Relaxed structures: P4/mcc NbTe4(110) on Pnma Ca3SiO(100)

1 cell of NbTe4(110) on 1 of Ca3SiO(100), with [001] along [001]; the film is strained by +1.2% and −3.5% in the plane and +0.1% along its normal. The learned potential PET-MAD placed the film on the substrate, for up to three pairs of terminations. DFT then relaxed up to 6 Å on each side of the interface, with the rest of the substrate held and the rest of the film rigid, and the same atoms of each slab alone.

The interface (42 Ca, 6 Nb, 14 O, 14 Si and 24 Te atoms), relaxed in r2SCAN+rVV10:
100
Lattice="6.652 0 0 0 9.3745 0 0 0 50.4" pbc="T T F"
Ca 5.628 0.009 6.906
Ca 0.983 4.698 6.89
Ca 3.203 2.325 8.059
O 2.995 4.676 8.054
Ca 3.449 6.996 8.062
O 3.622 9.363 8.072
Si 0.02 2.321 8.317
Si 6.605 7.003 8.315
Ca 5.02 4.564 9.634
Ca 1.603 9.251 9.576
Ca 1.727 4.808 9.928
Ca 4.888 0.121 9.965
Si 3.318 7.051 11.432
Ca 0.203 2.337 11.451
Si 3.336 2.372 11.458
O 6.641 4.684 11.468
Ca 6.446 7.028 11.452
O 0.016 9.372 11.465
Ca 1.707 4.842 13.041
Ca 1.707 9.219 13.041
Ca 5.033 0.155 13.13
Ca 5.033 4.532 13.13
O 3.326 0 14.744
Ca 3.108 2.344 14.741
O 3.326 4.687 14.744
Si 0.003 7.031 14.727
Ca 3.544 7.031 14.746
Si 6.649 2.344 14.76
Ca 4.945 0.155 16.446
Ca 4.945 4.532 16.446
Ca 1.619 4.842 16.357
Ca 1.619 9.219 16.357
Si 3.323 7.031 18.043
O 0 0 18.06
Ca 0.218 2.344 18.057
Si 3.329 2.344 18.076
O 0 4.687 18.06
Ca 6.434 7.031 18.062
Ca 1.707 4.842 19.673
Ca 1.707 9.219 19.673
Ca 5.033 0.155 19.762
Ca 5.033 4.532 19.762
O 3.326 0 21.376
Ca 3.108 2.344 21.373
Si 6.649 2.344 21.392
O 3.326 4.687 21.376
Si 0.003 7.031 21.359
Ca 3.544 7.031 21.379
Ca 1.619 4.842 22.989
Ca 1.619 9.219 22.989
Ca 4.945 0.155 23.078
Ca 4.945 4.532 23.078
Ca 0.174 2.364 24.633
O 0.033 4.691 24.65
Si 3.346 7.022 24.604
Ca 6.475 7.019 24.615
O 6.632 9.367 24.625
Si 3.331 2.368 24.658
Ca 1.786 9.3 26.138
Ca 5.053 0.16 26.517
Ca 5.159 4.603 26.475
Ca 1.808 4.842 26.452
Si 0.065 7.163 27.548
Si 0.238 2.297 27.59
O 3.144 9.369 27.856
Ca 3.156 2.353 28.048
Ca 3.52 7.14 28.024
O 3.621 4.745 28.051
Ca 1.349 9.199 29.452
Te 0.844 5.97 29.679
Te 5.561 2.015 29.757
Ca 4.284 4.857 30.253
Te 1.979 2.535 31.099
Te 4.613 8.126 31.059
Nb 6.47 0.807 32.321
Nb 3.257 0.618 32.575
Te 1.395 7.94 32.766
Te 4.85 2.92 33.096
Te 1.483 1.49 34.598
Te 4.983 9.238 34.614
Te 1.577 4.463 34.75
Te 4.912 6.287 34.761
Te 4.908 3.14 36.07
Te 1.582 7.551 36.074
Nb 3.244 5.347 36.929
Nb 6.572 5.346 36.925
Te 1.583 3.142 37.782
Te 4.908 7.55 37.78
Te 4.909 4.44 39.134
Te 1.581 6.255 39.135
Te 4.907 1.528 39.19
Te 1.585 9.161 39.185
Te 1.584 2.924 40.69
Te 4.911 7.768 40.685
Nb 3.25 0.662 41.38
Nb 6.576 0.662 41.379
Te 4.912 2.652 42.646
Te 1.581 8.05 42.641
Te 4.911 0.089 43.619
Te 1.586 1.225 43.634

The strained slab of P4/mcc NbTe4(110) alone (6 Nb and 24 Te atoms), relaxed in r2SCAN+rVV10:
30
Lattice="6.652 0 0 0 9.3745 0 0 0 26.88" pbc="T T F"
Te 1.59 0.121 6.729
Te 4.915 1.193 6.727
Te 1.59 2.659 7.7
Te 4.915 8.032 7.701
Nb 3.252 0.658 8.963
Nb 6.578 0.658 8.962
Te 4.917 2.91 9.668
Te 1.59 7.781 9.668
Te 1.59 1.524 11.165
Te 4.917 9.169 11.166
Te 1.589 4.423 11.251
Te 4.913 6.27 11.252
Te 4.913 3.141 12.57
Te 1.588 7.552 12.574
Nb 3.249 5.347 13.429
Nb 6.577 5.346 13.425
Te 1.589 3.143 14.282
Te 4.914 7.55 14.28
Te 4.914 4.441 15.634
Te 1.586 6.255 15.635
Te 4.912 1.529 15.69
Te 1.59 9.162 15.685
Te 1.59 2.924 17.19
Te 4.917 7.768 17.186
Nb 3.256 0.662 17.88
Nb 6.581 0.662 17.879
Te 4.918 2.653 19.146
Te 1.587 8.05 19.142
Te 4.917 0.089 20.119
Te 1.592 1.225 20.134

The interface (42 Ca, 6 Nb, 14 O, 14 Si and 24 Te atoms), relaxed in r2SCAN+rVV10:
100
Lattice="6.652 0 0 0 9.3745 0 0 0 50.4" pbc="T T F"
Ca 5.477 0.033 6.549
Ca 5.481 4.658 6.55
Ca 3.089 2.345 7.676
O 3.501 0.025 7.755
O 3.502 4.664 7.755
Ca 3.345 7.03 7.791
Si 6.503 7.036 7.936
Si 6.562 2.344 7.991
Ca 1.514 4.781 9.205
Ca 1.516 9.281 9.204
Ca 4.82 0.141 9.634
Ca 4.82 4.543 9.633
O 6.646 0.004 11.11
Ca 0.231 2.344 11.112
Si 3.294 2.345 11.149
O 6.646 4.683 11.11
Si 3.283 7.032 11.075
Ca 6.483 7.031 11.083
Ca 1.707 4.842 12.69
Ca 1.707 9.219 12.69
Ca 5.033 0.155 12.779
Ca 5.033 4.532 12.779
O 3.326 0 14.392
Ca 3.108 2.344 14.39
Si 6.649 2.344 14.409
O 3.326 4.687 14.392
Si 0.003 7.031 14.376
Ca 3.544 7.031 14.395
Ca 1.619 4.842 16.006
Ca 1.619 9.219 16.006
Ca 4.945 0.155 16.095
Ca 4.945 4.532 16.095
O 0 0 17.708
Ca 0.218 2.344 17.706
Si 3.329 2.344 17.725
O 0 4.687 17.708
Si 3.323 7.031 17.692
Ca 6.434 7.031 17.711
Ca 1.707 4.842 19.322
Ca 1.707 9.219 19.322
Ca 5.033 0.155 19.411
Ca 5.033 4.532 19.411
O 3.326 0 21.025
Ca 3.108 2.344 21.022
Si 6.649 2.344 21.041
O 3.326 4.687 21.025
Si 0.003 7.031 21.008
Ca 3.544 7.031 21.027
Ca 1.619 4.842 22.638
Ca 1.619 9.219 22.638
Ca 4.945 0.155 22.727
Ca 4.945 4.532 22.727
Si 3.33 7.033 24.224
O 0.013 0.009 24.276
Si 3.322 2.345 24.262
Ca 0.155 2.368 24.293
O 0.004 4.681 24.291
Ca 6.466 7.001 24.347
Ca 1.832 4.74 25.902
Ca 5.09 0.132 26.04
Ca 1.794 9.292 25.967
Ca 5.075 4.521 26.369
Si 0.273 2.328 27.341
Si 0.12 7.03 27.346
O 3.435 9.358 27.451
O 3.172 4.762 27.676
Ca 3.619 7.122 27.802
Ca 3.256 2.079 28.155
Ca 1.37 4.867 29.13
Ca 0.264 9.338 29.33
Te 5.781 2.853 29.675
Te 2.469 7.412 30.599
Te 5.807 6.852 31.348
Te 2.458 1.371 31.417
Nb 4.077 8.632 32.61
Nb 0.892 8.597 32.653
Te 5.832 1.396 33.16
Te 2.495 6.323 33.464
Te 5.794 7.797 34.796
Te 2.493 0.061 34.852
Te 2.476 2.995 35.009
Te 5.798 4.843 35.001
Te 5.798 1.741 36.327
Te 2.473 6.152 36.331
Nb 0.81 3.946 37.182
Nb 4.134 3.947 37.186
Te 2.474 1.743 38.04
Te 5.799 6.15 38.038
Te 5.797 0.129 39.447
Te 5.799 3.041 39.392
Te 2.471 4.855 39.392
Te 2.475 7.762 39.443
Te 2.475 1.524 40.948
Te 5.802 6.368 40.943
Nb 0.814 8.637 41.636
Nb 4.141 8.637 41.637
Te 5.803 1.253 42.903
Te 2.472 6.651 42.899
Te 5.802 8.064 43.876
Te 2.477 9.2 43.891

The interface (42 Ca, 6 Nb, 14 O, 14 Si and 24 Te atoms), relaxed in r2SCAN+rVV10:
100
Lattice="6.652 0 0 0 9.3745 0 0 0 50.4" pbc="T T F"
Ca 1.133 4.714 6.565
Ca 1.132 9.354 6.565
Ca 3.561 7.03 7.668
Ca 3.322 2.344 7.778
O 3.124 4.708 7.755
O 3.124 9.35 7.755
Si 0.129 2.345 7.971
Si 0.075 7.033 8.008
Ca 5.101 0.086 9.275
Ca 5.102 4.599 9.275
Ca 1.805 4.823 9.616
Ca 1.804 9.234 9.615
Ca 0.161 2.344 11.105
Si 3.381 2.345 11.112
O 0.014 4.689 11.136
Si 3.365 7.034 11.143
Ca 6.421 7.03 11.14
O 0.014 9.372 11.136
Ca 1.707 4.842 12.716
Ca 1.707 9.219 12.716
Ca 5.033 0.155 12.804
Ca 5.033 4.532 12.804
O 3.326 0 14.418
Ca 3.108 2.344 14.415
Si 6.649 2.344 14.434
O 3.326 4.687 14.418
Si 0.003 7.031 14.402
Ca 3.544 7.031 14.421
Ca 1.619 4.842 16.032
Ca 1.619 9.219 16.032
Ca 4.945 0.155 16.12
Ca 4.945 4.532 16.12
O 0 0 17.734
Ca 0.218 2.344 17.731
O 0 4.687 17.734
Si 3.323 7.031 17.718
Ca 6.434 7.031 17.737
Si 3.329 2.344 17.75
Ca 1.707 4.842 19.348
Ca 1.707 9.219 19.348
Ca 5.033 0.155 19.436
Ca 5.033 4.532 19.436
Ca 3.108 2.344 21.047
Si 0.003 7.031 21.034
O 3.326 0 21.05
Si 6.649 2.344 21.066
O 3.326 4.687 21.05
Ca 3.544 7.031 21.053
Ca 1.619 4.842 22.664
Ca 1.619 9.219 22.664
Ca 4.945 0.155 22.753
Ca 4.945 4.532 22.753
Si 3.301 2.343 24.275
O 6.632 4.695 24.314
Si 3.314 7.027 24.274
Ca 6.496 7.007 24.325
O 6.623 9.366 24.304
Ca 0.194 2.376 24.369
Ca 4.854 4.623 25.964
Ca 1.615 9.242 26.005
Ca 4.899 0.107 26.055
Ca 1.619 4.861 26.367
Si 6.567 2.35 27.384
Si 6.42 7.045 27.371
O 3.207 0.028 27.485
O 3.504 4.601 27.714
Ca 3.015 2.26 27.867
Ca 3.437 7.32 28.188
Ca 5.284 4.53 29.182
Ca 6.595 0.004 29.356
Te 0.944 6.454 29.677
Te 4.34 1.898 30.578
Te 1.001 2.489 31.349
Te 4.319 7.952 31.409
Nb 2.716 0.691 32.603
Nb 5.899 0.732 32.643
Te 0.956 7.934 33.139
Te 4.295 3.004 33.446
Te 0.996 1.528 34.785
Te 4.3 9.269 34.841
Te 0.989 4.484 34.99
Te 4.311 6.333 34.998
Te 4.314 3.174 36.316
Te 0.989 7.585 36.32
Nb 2.65 5.38 37.175
Nb 5.978 5.38 37.171
Te 0.99 3.176 38.028
Te 4.315 7.583 38.026
Te 4.313 1.562 39.435
Te 4.315 4.474 39.38
Te 0.987 6.288 39.381
Te 0.991 9.195 39.431
Te 0.991 2.957 40.936
Te 4.317 7.801 40.931
Nb 2.657 0.695 41.626
Nb 5.982 0.696 41.625
Te 4.319 2.686 42.892
Te 0.988 8.084 42.887
Te 4.317 0.123 43.865
Te 0.993 1.259 43.88
